Relaxed structures: Im-3m Na(110) on Pnma PdGe(101)

7 cells of Na(110) on 3 of PdGe(101), with [3-31] along [1-1-1]; the film is strained by +3.0% and +1.0% in the plane and −1.6% along its normal. The learned potential PET-MAD placed the film on the substrate, for up to three pairs of terminations. DFT then relaxed up to 6 Å on each side of the interface, with the rest of the substrate held and the rest of the film rigid, and the same atoms of each slab alone.

The interface (Ge36Na28Pd36), relaxed in r2SCAN+rVV10:
100
Lattice="3.5183 8.5411 0 -10.5551 0 0 0 0 35.84" pbc="T T F"
Ge -6.163 4.496 6.774
Ge -2.644 4.496 6.774
Ge 0.874 4.496 6.774
Ge -9.673 0.857 7.297
Ge -6.154 0.857 7.297
Ge -2.636 0.857 7.297
Pd -7.914 2.71 7.568
Pd -4.395 2.71 7.568
Pd -0.877 2.71 7.568
Pd -6.16 6.882 7.702
Pd -2.642 6.882 7.702
Pd 0.876 6.882 7.702
Pd -7.92 0.208 9.165
Pd -4.402 0.208 9.165
Pd -0.884 0.208 9.165
Pd -6.158 4.379 9.25
Pd -2.64 4.379 9.25
Pd 0.878 4.379 9.25
Ge -7.919 6.243 9.322
Ge -4.401 6.243 9.322
Ge -0.883 6.243 9.322
Ge -7.918 2.654 10.007
Ge -4.399 2.654 10.007
Ge -0.881 2.654 10.007
Ge -9.678 0.507 10.943
Ge -6.16 0.507 10.943
Ge -2.642 0.507 10.943
Ge -6.156 5.48 11.61
Ge -2.638 5.48 11.61
Ge 0.88 5.48 11.61
Pd -6.157 2.99 11.814
Pd -2.639 2.99 11.814
Pd 0.88 2.99 11.814
Pd -4.398 7.289 11.782
Pd -0.88 7.289 11.782
Pd 2.639 7.289 11.782
Pd -9.662 0.495 13.431
Pd -6.16 0.499 13.432
Pd -2.637 0.495 13.427
Pd -7.885 4.809 13.387
Pd -4.419 4.807 13.393
Pd -0.878 4.803 13.37
Ge -7.913 2.321 13.607
Ge -4.399 2.316 13.608
Ge -0.876 2.311 13.601
Ge -4.403 7.291 14.294
Ge -0.879 7.296 14.27
Ge 2.643 7.295 14.283
Ge 0.877 5.178 15.149
Ge -6.157 5.166 15.238
Ge -2.635 5.179 15.156
Ge -9.676 1.561 15.893
Ge -6.173 1.594 15.898
Ge -2.624 1.57 15.895
Pd -7.943 3.424 15.946
Pd -4.382 3.419 15.948
Pd -0.882 3.401 15.931
Pd -6.17 7.591 16.086
Pd -2.618 7.626 16.061
Pd 0.867 7.614 16.058
Pd -0.857 0.945 17.546
Pd -4.404 0.972 17.522
Pd -7.922 0.97 17.558
Pd 0.789 5.125 17.588
Pd -2.57 5.165 17.597
Pd -6.127 5.118 17.708
Ge -4.357 7.008 17.932
Ge -0.844 7.048 18.043
Ge 2.571 7.006 17.983
Ge -4.295 3.389 18.445
Ge -7.963 3.472 18.433
Ge -0.936 3.384 18.475
Na -6.172 0.117 19.843
Na -2.647 0.906 19.873
Na -9.655 1.609 19.994
Na -6.13 6.805 20.288
Na 0.957 5.542 20.373
Na -2.704 5.066 20.451
Na -6.156 3.403 20.696
Na -0.844 3.267 23.099
Na -7.901 0.804 23.225
Na -0.97 7.019 23.198
Na 2.581 8.129 23.208
Na -4.289 2.079 23.306
Na -7.989 4.492 23.433
Na -4.498 5.733 23.422
Na -2.679 0.827 26.125
Na 0.84 2.047 26.125
Na -6.197 3.267 26.125
Na -2.679 4.487 26.125
Na 0.84 5.707 26.125
Na -6.197 6.927 26.125
Na -2.679 8.148 26.125
Na -7.956 0.831 29.033
Na -4.438 2.051 29.033
Na -0.919 3.271 29.033
Na -7.956 4.491 29.033
Na -4.437 5.711 29.033
Na -0.919 6.931 29.033
Na 2.599 8.152 29.033

The strained slab of Im-3m Na(110) alone (Na28), relaxed in r2SCAN+rVV10:
28
Lattice="3.5183 8.5411 0 -10.5551 0 0 0 0 22.4" pbc="T T F"
Na -2.676 0.817 6.857
Na 0.822 2.043 6.88
Na -6.217 3.261 6.863
Na -2.688 4.484 6.872
Na 0.826 5.707 6.873
Na -6.21 6.921 6.87
Na -2.679 8.135 6.861
Na -7.963 0.814 9.727
Na -4.442 2.035 9.712
Na -0.939 3.248 9.729
Na -7.981 4.474 9.726
Na -4.457 5.694 9.735
Na -0.936 6.911 9.725
Na 2.586 8.135 9.722
Na -2.683 0.818 12.635
Na 0.835 2.038 12.635
Na -6.201 3.258 12.635
Na -2.683 4.479 12.635
Na 0.835 5.699 12.635
Na -6.201 6.919 12.635
Na -2.683 8.139 12.635
Na -7.96 0.822 15.543
Na -4.442 2.042 15.543
Na -0.924 3.262 15.543
Na -7.96 4.483 15.543
Na -4.442 5.703 15.543
Na -0.924 6.923 15.543
Na 2.595 8.143 15.543

The interface (Ge36Na28Pd36), relaxed in r2SCAN+rVV10:
100
Lattice="3.5183 8.5411 0 -10.5551 0 0 0 0 35.84" pbc="T T F"
Ge -7.918 1.617 7.059
Ge -4.4 1.617 7.059
Ge -0.882 1.617 7.059
Pd -7.916 4.086 7.18
Pd -4.398 4.086 7.18
Pd -0.88 4.086 7.18
Pd -6.163 8.366 7.198
Pd -2.645 8.366 7.198
Pd 0.873 8.366 7.198
Ge -4.4 6.556 7.688
Ge -0.882 6.556 7.688
Ge 2.637 6.556 7.688
Ge -6.157 4.451 8.791
Ge -2.639 4.451 8.791
Ge 0.879 4.451 8.791
Ge -9.671 0.856 9.406
Ge -6.153 0.856 9.406
Ge -2.634 0.856 9.406
Pd -7.911 2.615 9.657
Pd -4.393 2.615 9.657
Pd -0.875 2.615 9.657
Pd -6.159 6.872 9.68
Pd -2.641 6.872 9.68
Pd 0.877 6.872 9.68
Pd -7.917 0.154 11.248
Pd -4.399 0.154 11.248
Pd -0.88 0.154 11.248
Pd -6.156 4.383 11.29
Pd -2.638 4.383 11.29
Pd 0.88 4.383 11.29
Ge -7.918 6.21 11.431
Ge -4.399 6.21 11.431
Ge -0.881 6.21 11.431
Ge -7.916 2.639 12.104
Ge -4.398 2.639 12.104
Ge -0.88 2.639 12.104
Ge -9.675 0.497 13.031
Ge -6.157 0.497 13.031
Ge -2.639 0.497 13.031
Ge -6.162 5.47 13.704
Ge -2.652 5.471 13.703
Ge 0.883 5.47 13.7
Pd -6.159 2.994 13.906
Pd -2.651 2.994 13.903
Pd 0.881 2.992 13.903
Pd -4.409 7.285 13.878
Pd -0.889 7.286 13.862
Pd 2.633 7.285 13.877
Pd -9.661 0.497 15.48
Pd -6.15 0.505 15.48
Pd -2.643 0.5 15.475
Pd -7.903 4.804 15.494
Pd -4.407 4.804 15.494
Pd -0.874 4.799 15.467
Ge -7.912 2.301 15.707
Ge -4.4 2.302 15.711
Ge -0.879 2.289 15.685
Ge -0.879 7.247 16.357
Ge -4.394 7.253 16.39
Ge 2.632 7.26 16.387
Ge -2.623 5.146 17.401
Ge 0.875 5.163 17.416
Ge -6.171 5.13 17.485
Ge -9.695 1.547 17.922
Ge -6.169 1.57 17.922
Ge -2.643 1.562 17.922
Pd -0.873 3.335 17.952
Pd -7.995 3.356 17.985
Pd -4.358 3.359 17.984
Pd -6.16 7.648 18.035
Pd -2.614 7.651 18.027
Pd 0.85 7.66 18.031
Na -0.869 5.722 19.833
Na -4.292 5.942 19.79
Na -7.978 6.138 19.844
Na -4.383 0.491 20.136
Na -7.972 0.563 20.133
Na -0.894 0.957 20.193
Na -6.204 3.39 20.332
Na 0.992 3.856 22.625
Na -2.778 3.061 22.703
Na -2.626 6.679 23.004
Na 0.908 7.651 23.014
Na -9.683 0.32 23.202
Na -6.136 5.371 23.16
Na -6.165 1.666 23.275
Na -4.394 0.429 25.864
Na -0.876 1.649 25.864
Na -7.912 2.87 25.864
Na -4.394 4.09 25.864
Na -0.876 5.31 25.864
Na 2.642 6.53 25.864
Na -4.394 7.75 25.864
Na -9.671 0.433 28.772
Na -6.153 1.653 28.772
Na -2.635 2.874 28.772
Na 0.883 4.094 28.772
Na -6.153 5.314 28.772
Na -2.635 6.534 28.772
Na 0.883 7.754 28.772
